Relaxed structures from a DFT study of these cases:
- (cyclopentadienyl)trimethoxohafnium adsorbed on a full inhibitor layer of acetylacetone (enol) (bound by Hacac + NH2* → C5H7O2* + NH3; 3.4 per nm²) on amorphous Si3N4 with 4.3 NH2 and 4.3 NH per nm²
- the reaction [C5H7O2]* + HfCp(OMe)3 → OMe* + [C5H7O2]Hf(C5H5)(OMe)2 (HfCp(OMe)3 = (cyclopentadienyl)trimethoxohafnium) at a full inhibitor layer of acetylacetone (enol) (bound by Hacac + NH2* → C5H7O2* + NH3; 3.4 per nm²) on amorphous Si3N4 with 4.3 NH2 and 4.3 NH per nm²
- the reaction N-H* + HfCp(OMe)3 → N-Hf(C5H5)(OMe)2* + MeOH (HfCp(OMe)3 = (cyclopentadienyl)trimethoxohafnium) at a full inhibitor layer of acetylacetone (enol) (bound by Hacac + NH2* → C5H7O2* + NH3; 3.4 per nm²) on amorphous Si3N4 with 4.3 NH2 and 4.3 NH per nm²
- (cyclopentadienyl)trimethoxohafnium adsorbed on a full inhibitor layer of acetylacetone (enol) (bound by Hacac + NH2* → C5H7O2* + NH3; 3.4 per nm²), less one molecule per cell, on amorphous Si3N4 with 4.3 NH2 and 4.3 NH per nm²
- the reaction N-H* + HfCp(OMe)3 → N-Hf(C5H5)(OMe)2* + MeOH (HfCp(OMe)3 = (cyclopentadienyl)trimethoxohafnium) at a full inhibitor layer of acetylacetone (enol) (bound by Hacac + NH2* → C5H7O2* + NH3; 3.4 per nm²), less one molecule per cell, on amorphous Si3N4 with 4.3 NH2 and 4.3 NH per nm²
- the reaction [C5H7O2]* + HfCp(OMe)3 → OMe* + [C5H7O2]Hf(C5H5)(OMe)2 (HfCp(OMe)3 = (cyclopentadienyl)trimethoxohafnium) at a full inhibitor layer of acetylacetone (enol) (bound by Hacac + NH2* → C5H7O2* + NH3; 3.4 per nm²), less one molecule per cell, on amorphous Si3N4 with 4.3 NH2 and 4.3 NH per nm²

They can include metastable forms and reference structures, such as a clean host or a free molecule. Learned potentials proposed many of the starting structures, and made any amorphous part.

A slab (C28H62HfN42O11Si31), relaxed in r2SCAN+rVV10 with the first 39 atoms held:
175
Lattice="10.7284 0 0 0.5929 10.8538 0 0 0 30" pbc="T T F"
H 2.188 4.547 6
H 5.754 2.33 6.18
H 10.494 4.261 6.169
H 3.997 7.335 6.398
H 6.981 8.052 6.418
H 3.483 2.948 6.589
H 6.258 10.457 6.727
H 5.228 4.859 6.786
Si 1.007 4.577 6.898
H 1.956 8.568 7.009
H 10.335 1.802 7.178
N 3.734 6.919 7.282
Si 5.192 1.868 7.478
N 3.711 2.662 7.536
N 8.811 6.255 7.483
H 2.967 10.382 7.474
N 5.474 0.144 7.553
H 8.732 0.884 7.606
H 11.187 8.916 7.608
N 0.959 6.191 7.706
Si 7.428 7.49 7.714
N 8.138 0.096 7.828
Si 4.791 5.75 7.882
Si 2.231 7.385 7.867
N 10.335 8.554 8.019
N 1.193 3.546 8.275
Si 10.277 6.88 8.401
N 3.258 10.443 8.433
Si 10.619 2.415 8.501
N 6.178 6.616 8.522
Si 6.697 0.455 8.707
N 6.376 2.136 8.839
Si 2.889 3.427 8.774
Si 9.291 9.658 8.783
Si 8.696 4.95 8.914
N 7.897 8.588 8.904
N 9.094 3.269 8.985
N 3.942 4.813 9.137
N 2.371 7.853 9.543
N 0.545 1.133 9.549
Si 2.266 0.798 9.612
Si 3.489 9.264 9.636
Si 7.495 3.026 9.839
N 9.794 5.967 9.787
N 7.275 4.739 9.897
N 3.069 2.274 10.006
N 4.987 8.639 10.017
Si 6.646 8.921 10.043
Si 6.427 6.201 10.215
N 7.115 10.532 10.348
N 9.659 10.514 10.313
Si 3.931 5.099 10.823
N 3.433 10.572 10.803
Si 10.543 0.254 10.889
Si 1.965 7.076 11.109
N 7.05 7.586 11.089
N 5.015 6.292 11.243
N 2.313 5.343 11.318
N 7.773 2.436 11.452
Si 10.024 5.756 11.45
Si 8.442 10.347 11.514
Si 3.666 2.452 11.621
N 4.655 3.794 11.601
Si 4.708 7.956 11.632
N 0.98 9.681 11.632
N 11.106 7.056 11.741
N 10.513 4.111 11.782
N 3.041 7.989 12.143
N 4.755 1.272 12.202
N 10.503 1.36 12.243
Si 9.433 2.763 12.281
Si 1.418 4.228 12.333
Si 4.397 10.702 12.256
Si 10.653 8.569 12.434
N 8.97 8.864 12.369
Si 6.454 1.725 12.534
H 5.092 4.065 12.471
N 8.725 6.034 12.534
Si 7.928 7.52 12.521
N 2.224 2.707 12.597
N 5.295 9.282 12.6
N 7.424 0.393 12.918
Si 2.159 9.349 12.871
Si 1.275 1.367 13.198
H 8.526 5.291 13.2
N 2.955 10.833 13.305
H 5.309 9.082 13.604
O 6.228 2.858 13.74
H 3.687 6.01 13.711
H 7.747 10.658 13.698
N 9.05 3.215 13.872
O 1.194 4.864 13.883
O 6.982 7.597 13.902
N 0.879 8.774 13.886
H 3.784 4.298 14.186
H 9.759 3.711 14.41
H 6.286 5.222 14.445
H 8.625 2.52 14.468
C 3.479 5.297 14.512
H 1.008 8.073 14.605
O 0.734 1.588 14.755
C 2.031 5.263 14.833
H 10.126 10.834 14.826
O 5.622 0.274 15.045
C 6.357 3.169 15.025
H 9.312 8.5 15.017
H 9.249 6.74 15.052
O 4.385 8.199 15.054
H 3.395 1.584 15.19
C 7.353 7.709 15.187
C 6.626 4.61 15.28
H 7.705 4.758 15.397
H 4.06 5.58 15.384
C 8.808 7.645 15.474
C 9.25 0.153 15.865
C 1.41 1.245 15.873
H 9.082 1.225 15.975
C 2.744 1.881 16.017
H 2.629 2.968 15.981
O 10.086 4.8 16.047
C 5.881 0.919 16.064
C 6.252 2.309 16.078
C 1.585 5.606 16.074
C 5.012 8.024 16.099
H 8.93 10.462 16.098
H 6.151 4.937 16.204
C 6.446 7.857 16.188
H 9.002 7.674 16.544
C 10.989 5.415 16.618
H 2.327 6.021 16.742
C 0.895 0.402 16.797
C 10.934 10.563 16.798
H 3.219 1.604 16.956
H 6.408 2.773 17.045
H 6.859 7.815 17.187
H 3.244 8.275 17.295
C 5.765 0.25 17.417
C 4.276 7.948 17.418
H 7.096 10.301 17.483
H 5.374 10.637 17.492
H 1.529 0.164 17.644
H 9.609 3.015 17.582
O 10.734 9.651 17.602
H 3.523 4.258 17.69
H 4.309 6.915 17.783
C 10.77 5.996 17.994
H 10.983 7.07 17.988
H 5.913 0.942 18.247
H 4.776 8.546 18.184
H 9.745 5.819 18.314
H 8.597 1.786 18.377
C 9.063 2.771 18.497
C 4.023 4.099 18.65
O 8.093 3.748 18.743
O 5.242 4.781 18.681
H 0.736 5.538 18.705
H 4.164 3.017 18.774
H 8.828 8.319 18.84
O 7.546 6.75 19.228
H 9.778 2.712 19.327
H 3.352 4.449 19.445
Hf 6.924 4.969 19.645
C 8.067 8.004 19.563
H 7.271 8.759 19.573
H 8.533 7.988 20.556
H 5.379 2.8 21.342
H 8.052 2.754 21.579
C 6.013 3.646 21.568
C 7.42 3.621 21.7
H 4.558 5.33 21.718
C 5.579 4.981 21.772
C 7.858 4.939 21.966
C 6.716 5.778 22.019
H 8.883 5.254 22.098
H 6.721 6.844 22.188

A slab (C28H62HfN42O11Si31), relaxed in r2SCAN+rVV10 with the first 39 atoms held:
175
Lattice="10.7284 0 0 0.5929 10.8538 0 0 0 30" pbc="T T F"
H 2.188 4.547 6
H 5.754 2.33 6.18
H 10.494 4.261 6.169
H 3.997 7.335 6.398
H 6.981 8.052 6.418
H 3.483 2.948 6.589
H 6.258 10.457 6.727
H 5.228 4.859 6.786
Si 1.007 4.577 6.898
H 1.956 8.568 7.009
H 10.335 1.802 7.178
N 3.734 6.919 7.282
Si 5.192 1.868 7.478
N 3.711 2.662 7.536
N 8.811 6.255 7.483
H 2.967 10.382 7.474
N 5.474 0.144 7.553
H 8.732 0.884 7.606
H 11.187 8.916 7.608
N 0.959 6.191 7.706
Si 7.428 7.49 7.714
N 8.138 0.096 7.828
Si 4.791 5.75 7.882
Si 2.231 7.385 7.867
N 10.335 8.554 8.019
N 1.193 3.546 8.275
Si 10.277 6.88 8.401
N 3.258 10.443 8.433
Si 10.619 2.415 8.501
N 6.178 6.616 8.522
Si 6.697 0.455 8.707
N 6.376 2.136 8.839
Si 2.889 3.427 8.774
Si 9.291 9.658 8.783
Si 8.696 4.95 8.914
N 7.897 8.588 8.904
N 9.094 3.269 8.985
N 3.942 4.813 9.137
N 2.371 7.853 9.543
Si 2.265 0.798 9.612
N 0.544 1.133 9.551
Si 3.49 9.264 9.636
Si 7.495 3.026 9.837
N 9.794 5.968 9.786
N 7.276 4.739 9.897
N 3.07 2.273 10.003
N 4.988 8.639 10.018
Si 6.647 8.919 10.044
Si 6.428 6.201 10.216
N 7.116 10.531 10.347
N 9.66 10.511 10.316
Si 3.932 5.101 10.824
N 3.431 10.571 10.803
Si 10.544 0.252 10.892
Si 1.966 7.078 11.11
N 7.053 7.586 11.092
N 5.016 6.293 11.245
N 2.315 5.346 11.327
N 7.775 2.434 11.447
Si 10.025 5.757 11.449
Si 8.441 10.344 11.515
Si 3.669 2.454 11.615
N 4.659 3.795 11.597
Si 4.709 7.956 11.634
N 0.979 9.682 11.64
N 11.107 7.057 11.741
N 10.515 4.11 11.773
N 3.043 7.992 12.142
N 4.756 1.272 12.197
N 10.508 1.362 12.247
Si 9.435 2.765 12.275
Si 1.415 4.23 12.338
Si 4.398 10.702 12.253
Si 10.653 8.567 12.44
N 8.969 8.863 12.377
Si 6.454 1.727 12.526
H 5.093 4.063 12.469
N 8.73 6.033 12.536
Si 7.93 7.516 12.528
N 2.23 2.712 12.592
N 5.3 9.284 12.597
N 7.417 0.392 12.914
Si 2.161 9.348 12.875
Si 1.288 1.374 13.193
H 8.535 5.286 13.199
N 2.958 10.834 13.305
H 5.316 9.082 13.601
O 6.221 2.854 13.733
H 7.737 10.658 13.692
H 3.621 5.979 13.77
N 9.045 3.223 13.86
O 1.163 4.841 13.898
O 6.986 7.582 13.911
N 0.884 8.769 13.89
H 3.771 4.257 14.198
H 9.754 3.702 14.413
H 6.217 5.228 14.432
H 8.595 2.541 14.453
H 9.56 0.222 14.611
C 3.441 5.239 14.553
H 1.012 8.067 14.608
O 0.781 1.627 14.757
C 1.997 5.154 14.885
C 6.353 3.176 15.016
O 4.37 8.15 15.001
H 9.342 8.366 14.987
O 5.641 0.273 15.078
C 6.619 4.624 15.245
H 9.184 6.627 15.214
C 7.34 7.698 15.201
H 3.406 1.536 15.258
H 7.7 4.78 15.287
H 4.023 5.511 15.427
C 8.785 7.596 15.527
C 9.221 0.188 15.642
H 8.919 10.43 15.737
C 1.404 1.179 15.862
H 8.985 1.213 15.948
C 5.935 0.92 16.085
C 2.752 1.75 16.107
C 6.27 2.326 16.073
O 10.037 4.632 16.109
C 4.979 8.016 16.063
H 2.67 2.837 16.202
H 6.202 4.96 16.192
C 1.566 5.364 16.16
C 6.413 7.869 16.182
H 8.964 7.744 16.591
C 10.847 10.535 16.589
C 0.825 0.284 16.702
C 10.981 5.132 16.723
H 2.329 5.691 16.855
H 3.199 1.339 17.011
H 6.438 2.788 17.038
H 6.818 7.892 17.185
H 3.185 8.312 17.222
C 5.947 0.276 17.449
C 4.209 7.969 17.365
O 10.522 9.609 17.363
H 6.007 10.185 17.42
H 1.989 10.811 17.561
H 6.987 0.093 17.749
H 4.192 6.937 17.733
H 4.698 8.556 18.145
H 5.515 0.939 18.202
H 9.128 2.655 18.174
C 10.807 5.546 18.162
H 10.568 6.617 18.196
H 9.977 5 18.606
H 0.987 5.399 18.747
O 9.072 0.72 18.846
H 8.003 6.559 18.769
C 8.835 2.073 19.059
O 9.066 8.285 19.069
H 7.768 2.268 19.246
H 3.379 10.201 19.421
C 8.108 7.376 19.497
O 1.431 9.57 19.526
H 7.119 7.848 19.604
Hf 10.203 9.83 19.617
H 9.397 2.465 19.918
C 2.657 9.784 20.139
H 8.358 6.919 20.464
H 3.082 8.845 20.52
H 2.594 10.49 20.979
H 7.92 1.043 21.367
H 7.622 9.38 21.443
C 8.512 0.17 21.589
C 8.637 9.7 21.624
C 9.906 0.155 21.842
H 10.558 1.016 21.869
C 9.738 8.855 21.923
H 9.711 7.78 22.016
C 10.876 9.666 22.075
H 1.144 9.315 22.292

A slab (C28H62HfN42O11Si31), relaxed in r2SCAN+rVV10 with the first 39 atoms held:
175
Lattice="10.7284 0 0 0.5929 10.8538 0 0 0 30" pbc="T T F"
H 2.188 4.547 6
H 5.754 2.33 6.18
H 10.494 4.261 6.169
H 3.997 7.335 6.398
H 6.981 8.052 6.418
H 3.483 2.948 6.589
H 6.258 10.457 6.727
H 5.228 4.859 6.786
Si 1.007 4.577 6.898
H 1.956 8.568 7.009
H 10.335 1.802 7.178
N 3.734 6.919 7.282
Si 5.192 1.868 7.478
N 3.711 2.662 7.536
N 8.811 6.255 7.483
H 2.967 10.382 7.474
N 5.474 0.144 7.553
H 8.732 0.884 7.606
H 11.187 8.916 7.608
N 0.959 6.191 7.706
Si 7.428 7.49 7.714
N 8.138 0.096 7.828
Si 4.791 5.75 7.882
Si 2.231 7.385 7.867
N 10.335 8.554 8.019
N 1.193 3.546 8.275
Si 10.277 6.88 8.401
N 3.258 10.443 8.433
Si 10.619 2.415 8.501
N 6.178 6.616 8.522
Si 6.697 0.455 8.707
N 6.376 2.136 8.839
Si 2.889 3.427 8.774
Si 9.291 9.658 8.783
Si 8.696 4.95 8.914
N 7.897 8.588 8.904
N 9.094 3.269 8.985
N 3.942 4.813 9.137
N 2.371 7.853 9.543
Si 2.264 0.798 9.611
N 0.544 1.132 9.551
Si 3.489 9.264 9.636
Si 7.495 3.026 9.84
N 9.794 5.967 9.787
N 7.275 4.738 9.897
N 3.069 2.273 10.004
N 4.987 8.639 10.015
Si 6.646 8.92 10.043
Si 6.428 6.201 10.215
N 7.115 10.531 10.348
N 9.659 10.511 10.316
Si 3.931 5.1 10.822
N 3.432 10.572 10.801
Si 10.543 0.252 10.893
Si 1.963 7.077 11.108
N 7.054 7.585 11.086
N 5.015 6.293 11.243
N 2.312 5.343 11.314
N 7.775 2.437 11.454
Si 10.023 5.757 11.453
Si 8.44 10.346 11.518
Si 3.666 2.452 11.619
N 4.655 3.795 11.598
Si 4.705 7.956 11.631
N 0.978 9.681 11.639
N 11.104 7.058 11.742
N 10.512 4.113 11.786
N 3.039 7.99 12.141
N 4.755 1.272 12.202
N 10.504 1.36 12.246
Si 9.435 2.763 12.285
Si 1.42 4.228 12.331
Si 4.395 10.703 12.252
Si 10.651 8.568 12.441
N 8.967 8.864 12.377
Si 6.454 1.728 12.534
H 5.089 4.065 12.47
N 8.725 6.036 12.539
Si 7.924 7.52 12.524
N 2.224 2.706 12.593
N 5.298 9.285 12.591
N 7.421 0.394 12.921
Si 2.159 9.346 12.877
Si 1.278 1.366 13.199
H 8.528 5.295 13.207
N 2.957 10.832 13.303
H 5.315 9.084 13.594
O 6.218 2.852 13.743
H 3.72 5.972 13.691
H 7.746 10.659 13.702
N 9.055 3.208 13.879
O 1.209 4.871 13.878
O 6.961 7.594 13.895
N 0.879 8.77 13.891
H 3.798 4.261 14.179
H 9.759 3.718 14.411
H 6.306 5.22 14.421
H 8.644 2.506 14.478
C 3.505 5.267 14.497
H 1.01 8.066 14.606
O 0.75 1.588 14.761
C 2.058 5.255 14.823
H 10.132 10.835 14.861
C 6.374 3.173 15.024
O 4.337 8.181 14.996
O 5.657 0.261 15.104
H 9.204 6.733 15.088
H 9.261 8.493 15.055
H 3.433 1.554 15.178
C 7.303 7.694 15.188
C 6.639 4.617 15.266
H 7.715 4.768 15.398
H 4.091 5.55 15.365
C 8.752 7.635 15.503
C 9.278 0.141 15.908
C 1.443 1.239 15.868
H 2.667 2.957 15.938
H 9.104 1.211 16.034
C 2.781 1.871 15.997
O 10.105 4.862 16.025
C 5.992 0.916 16.094
C 6.314 2.319 16.081
C 1.623 5.607 16.064
C 4.949 8.05 16.057
H 6.154 4.953 16.182
C 6.375 7.836 16.171
H 8.969 10.44 16.157
C 11.02 5.455 16.601
H 8.926 7.66 16.576
H 2.377 5.999 16.734
C 0.942 0.392 16.796
C 10.985 10.548 16.812
H 3.255 1.611 16.941
H 6.507 2.785 17.041
H 6.77 7.785 17.178
H 3.146 8.303 17.2
C 4.206 8.125 17.372
H 6.712 10.045 17.361
C 6.03 0.27 17.463
H 9.643 3.049 17.492
H 3.814 4.054 17.544
H 1.59 0.149 17.63
O 10.806 9.626 17.61
H 11.029 7.131 17.943
H 4.363 7.201 17.938
H 5.097 0.498 17.989
C 10.806 6.059 17.967
H 4.615 8.934 17.984
H 6.85 0.663 18.067
H 9.78 5.9 18.291
C 9.225 2.901 18.491
H 8.856 1.871 18.571
C 4.042 4.37 18.567
O 5.34 4.874 18.638
O 8.194 3.817 18.713
H 0.768 5.607 18.686
H 3.309 5.135 18.856
H 8.898 8.414 18.888
H 10.032 3.03 19.223
H 3.904 3.503 19.227
O 7.641 6.813 19.22
H 7.297 8.815 19.543
Hf 7.01 5.03 19.615
C 8.113 8.082 19.574
H 8.527 8.079 20.591
H 5.718 2.689 21.293
C 6.226 3.613 21.526
H 8.365 2.998 21.6
H 4.56 5.091 21.619
C 7.621 3.774 21.697
C 5.615 4.88 21.705
C 7.875 5.14 21.961
C 6.631 5.822 21.971
H 8.845 5.589 22.115
H 6.492 6.881 22.125

A slab (C23H57HfN43O9Si31), relaxed in r2SCAN+rVV10 with the first 39 atoms held:
164
Lattice="10.7284 0 0 0.5929 10.8538 0 0 0 30" pbc="T T F"
H 2.188 4.547 6
H 5.754 2.33 6.18
H 10.494 4.261 6.169
H 3.997 7.335 6.398
H 6.981 8.052 6.418
H 3.483 2.948 6.589
H 6.258 10.457 6.727
H 5.228 4.859 6.786
Si 1.007 4.577 6.898
H 1.956 8.568 7.009
H 10.335 1.802 7.178
N 3.734 6.919 7.282
Si 5.192 1.868 7.478
N 3.711 2.662 7.536
N 8.811 6.255 7.483
H 2.967 10.382 7.474
N 5.474 0.144 7.553
H 8.732 0.884 7.606
H 11.187 8.916 7.608
N 0.959 6.191 7.706
Si 7.428 7.49 7.714
N 8.138 0.096 7.828
Si 4.791 5.75 7.882
Si 2.231 7.385 7.867
N 10.335 8.554 8.019
N 1.193 3.546 8.275
Si 10.277 6.88 8.401
N 3.258 10.443 8.433
Si 10.619 2.415 8.501
N 6.178 6.616 8.522
Si 6.697 0.455 8.707
N 6.376 2.136 8.839
Si 2.889 3.427 8.774
Si 9.291 9.658 8.783
Si 8.696 4.95 8.914
N 7.897 8.588 8.904
N 9.094 3.269 8.985
N 3.942 4.813 9.137
N 2.371 7.853 9.543
N 0.548 1.136 9.546
Si 2.267 0.796 9.612
Si 3.491 9.26 9.631
Si 7.498 3.024 9.844
N 9.782 5.976 9.793
N 7.275 4.738 9.895
N 3.07 2.268 10.004
N 4.986 8.628 10.007
Si 6.644 8.922 10.04
Si 6.426 6.197 10.218
N 7.107 10.534 10.338
N 9.651 10.54 10.299
Si 3.936 5.092 10.829
N 3.431 10.562 10.803
Si 10.535 0.263 10.877
Si 1.969 7.077 11.105
N 7.04 7.588 11.102
N 2.316 5.347 11.315
N 5.016 6.287 11.251
N 7.794 2.444 11.456
Si 10.018 5.766 11.453
Si 8.436 10.36 11.502
Si 3.67 2.449 11.62
N 4.65 3.789 11.597
Si 4.721 7.95 11.627
N 0.978 9.682 11.595
N 0.386 7.055 11.747
N 10.502 4.124 11.803
N 3.046 8 12.138
N 4.742 1.266 12.233
N 10.504 1.359 12.239
Si 9.429 2.764 12.289
Si 1.419 4.242 12.333
N 8.982 8.874 12.312
Si 4.385 10.706 12.255
Si 10.649 8.58 12.412
H 5.15 3.976 12.465
N 8.708 6.037 12.544
Si 7.95 7.542 12.521
Si 6.462 1.752 12.559
N 2.22 2.72 12.587
N 5.269 9.283 12.595
Si 2.143 9.365 12.838
N 7.392 0.37 12.905
Si 1.278 1.38 13.177
N 2.94 10.839 13.303
H 8.857 5.573 13.435
H 5.757 9.283 13.486
H 7.779 10.639 13.711
N 6.201 2.867 13.828
H 3.526 6.357 13.838
N 9.053 3.101 13.928
O 1.198 4.895 13.869
N 0.867 8.801 13.864
O 7.165 7.839 13.958
H 6.344 5.343 14.084
H 7.06 3.256 14.211
H 3.839 4.661 14.197
H 9.655 3.773 14.398
H 8.975 2.274 14.505
H 5.567 2.569 14.558
C 3.39 5.575 14.594
H 0.961 8.103 14.59
O 0.729 1.655 14.72
C 1.937 5.398 14.845
C 6.677 5.759 15.037
C 6.607 7.233 15.005
H 3.003 2.98 15.142
H 7.714 5.446 15.196
O 6.242 10.19 15.216
H 3.343 1.289 15.433
H 9.83 0.193 15.478
O 9.812 5.383 15.538
H 3.909 5.869 15.502
C 2.808 2.159 15.832
H 6.083 5.341 15.846
C 1.354 1.859 15.88
H 8.322 1.011 16.002
C 1.367 5.758 16.032
C 6.02 7.956 16
C 5.885 9.393 16.096
C 9.257 0.545 16.33
C 10.688 5.686 16.355
H 6.027 1.487 16.607
H 7.913 3.419 16.695
H 3.202 2.409 16.813
H 2.039 6.116 16.801
H 5.627 7.374 16.824
C 0.652 1.833 17.045
H 9.524 10.566 16.961
H 4.544 10.7 17.12
C 10.001 1.47 17.241
C 6.114 2.269 17.351
C 7.105 3.279 17.398
C 5.266 9.921 17.364
C 10.296 5.98 17.779
H 9.281 6.375 17.805
H 1.164 2.174 17.936
H 4.79 9.146 17.962
H 6.057 10.382 17.963
O 9.441 1.889 18.275
H 10.305 5.036 18.336
H 10.982 6.666 18.276
C 5.272 2.443 18.479
C 6.882 4.066 18.551
H 7.807 8.712 18.591
H 4.455 1.802 18.774
H 7.49 4.895 18.882
O 8.403 10.657 18.915
C 5.745 3.552 19.216
C 8.047 9.403 19.415
Hf 7.488 1.693 19.453
H 8.874 8.96 19.985
H 7.172 9.461 20.075
H 10.553 3.109 20.225
H 5.342 3.901 20.154
O 8.674 2.474 20.783
O 6.296 1.073 20.882
C 9.8 3.257 21.01
H 9.537 4.323 21.037
H 10.255 3.002 21.973
C 6.47 0.701 22.217
H 7.356 10.5 22.306
H 7.251 1.309 22.692
H 5.536 0.836 22.774

A slab (C23H57HfN43O9Si31), relaxed in r2SCAN+rVV10 with the first 39 atoms held:
164
Lattice="10.7284 0 0 0.5929 10.8538 0 0 0 30" pbc="T T F"
H 2.188 4.547 6
H 5.754 2.33 6.18
H 10.494 4.261 6.169
H 3.997 7.335 6.398
H 6.981 8.052 6.418
H 3.483 2.948 6.589
H 6.258 10.457 6.727
H 5.228 4.859 6.786
Si 1.007 4.577 6.898
H 1.956 8.568 7.009
H 10.335 1.802 7.178
N 3.734 6.919 7.282
Si 5.192 1.868 7.478
N 3.711 2.662 7.536
N 8.811 6.255 7.483
H 2.967 10.382 7.474
N 5.474 0.144 7.553
H 8.732 0.884 7.606
H 11.187 8.916 7.608
N 0.959 6.191 7.706
Si 7.428 7.49 7.714
N 8.138 0.096 7.828
Si 4.791 5.75 7.882
Si 2.231 7.385 7.867
N 10.335 8.554 8.019
N 1.193 3.546 8.275
Si 10.277 6.88 8.401
N 3.258 10.443 8.433
Si 10.619 2.415 8.501
N 6.178 6.616 8.522
Si 6.697 0.455 8.707
N 6.376 2.136 8.839
Si 2.889 3.427 8.774
Si 9.291 9.658 8.783
Si 8.696 4.95 8.914
N 7.897 8.588 8.904
N 9.094 3.269 8.985
N 3.942 4.813 9.137
N 2.371 7.853 9.543
N 0.548 1.137 9.545
Si 2.266 0.796 9.614
Si 3.49 9.26 9.632
Si 7.499 3.025 9.845
N 9.782 5.974 9.79
N 7.275 4.739 9.893
N 3.061 2.273 10.014
N 4.986 8.628 10.005
Si 6.642 8.925 10.036
Si 6.427 6.197 10.217
N 7.106 10.535 10.335
N 9.65 10.543 10.298
Si 3.937 5.087 10.83
N 3.431 10.562 10.805
Si 10.532 0.27 10.877
Si 1.974 7.071 11.101
N 7.033 7.594 11.102
N 5.018 6.283 11.249
N 2.317 5.342 11.318
Si 10.02 5.765 11.448
N 7.793 2.452 11.46
Si 8.434 10.362 11.498
Si 3.658 2.448 11.635
N 4.641 3.786 11.609
Si 4.729 7.948 11.625
N 0.978 9.69 11.596
N 0.388 7.055 11.733
N 10.506 4.124 11.8
N 3.052 7.995 12.132
N 4.738 1.266 12.239
N 10.495 1.365 12.239
Si 9.428 2.772 12.293
Si 1.419 4.24 12.339
N 8.986 8.876 12.309
Si 4.383 10.706 12.26
Si 10.655 8.577 12.4
H 5.134 3.975 12.481
N 8.704 6.036 12.529
Si 7.954 7.543 12.514
Si 6.458 1.758 12.556
N 2.212 2.715 12.619
N 5.266 9.282 12.6
Si 2.151 9.359 12.828
N 7.385 0.372 12.898
Si 1.264 1.369 13.199
N 2.938 10.834 13.309
H 8.869 5.595 13.429
H 5.767 9.284 13.484
H 7.737 10.633 13.689
N 6.2 2.872 13.827
H 3.617 6.199 13.782
N 0.887 8.763 13.848
N 9.065 3.168 13.925
O 1.192 4.913 13.867
O 7.168 7.835 13.948
H 6.192 5.406 14.095
H 7.046 3.296 14.196
H 9.688 3.841 14.364
H 3.788 4.541 14.356
H 1.014 8.016 14.519
H 8.932 2.39 14.557
H 5.592 2.553 14.57
C 3.393 5.527 14.617
O 0.646 1.567 14.72
C 1.922 5.48 14.814
H 8.901 0.487 14.987
C 6.611 5.779 15.032
C 6.637 7.255 15.022
H 7.633 5.401 15.113
O 6.389 10.21 15.182
O 9.779 5.68 15.374
H 10.752 10.229 15.417
H 3.893 5.898 15.507
H 2.635 3.142 15.588
H 3.167 1.47 15.692
C 9.909 10.779 15.83
H 6.05 5.384 15.876
C 1.328 6.023 15.916
C 1.087 1.727 15.969
C 2.485 2.208 16.13
C 10.632 6.123 16.148
C 6.164 8.012 16.053
C 6.13 9.457 16.131
H 9.131 10.1 16.18
H 6.762 1.788 16.623
H 1.987 6.449 16.662
H 8.543 3.812 16.777
H 5.8 7.46 16.911
C 9.697 0.835 16.956
C 0.252 1.492 17.015
H 2.737 2.357 17.177
C 6.726 2.623 17.308
H 4.919 10.764 17.292
C 7.665 3.68 17.394
C 10.205 6.818 17.416
H 9.148 7.071 17.361
C 5.744 10.066 17.454
H 10.798 7.714 17.607
H 6.588 10.649 17.834
O 8.89 0.937 17.898
H 0.543 1.831 18.002
H 5.461 9.331 18.206
C 5.76 2.814 18.326
H 10.365 6.139 18.26
C 7.265 4.534 18.448
H 4.94 2.151 18.558
H 7.791 5.415 18.788
C 6.093 3.995 19.026
H 8.586 9.707 19.014
Hf 8.003 2.308 19.528
O 9.923 2.82 19.57
H 5.57 4.386 19.885
C 8.262 10.001 20.023
O 7.494 0.521 20.123
H 0.878 3.89 20.059
H 7.325 9.476 20.248
H 10.078 4.754 20.323
C 10.562 3.767 20.377
H 9.019 9.649 20.734
O 7.727 3.122 21.266
H 10.562 3.465 21.43
H 7.145 5.081 21.564
C 7.486 4.191 22.114
H 8.394 4.471 22.662
H 6.716 3.936 22.852
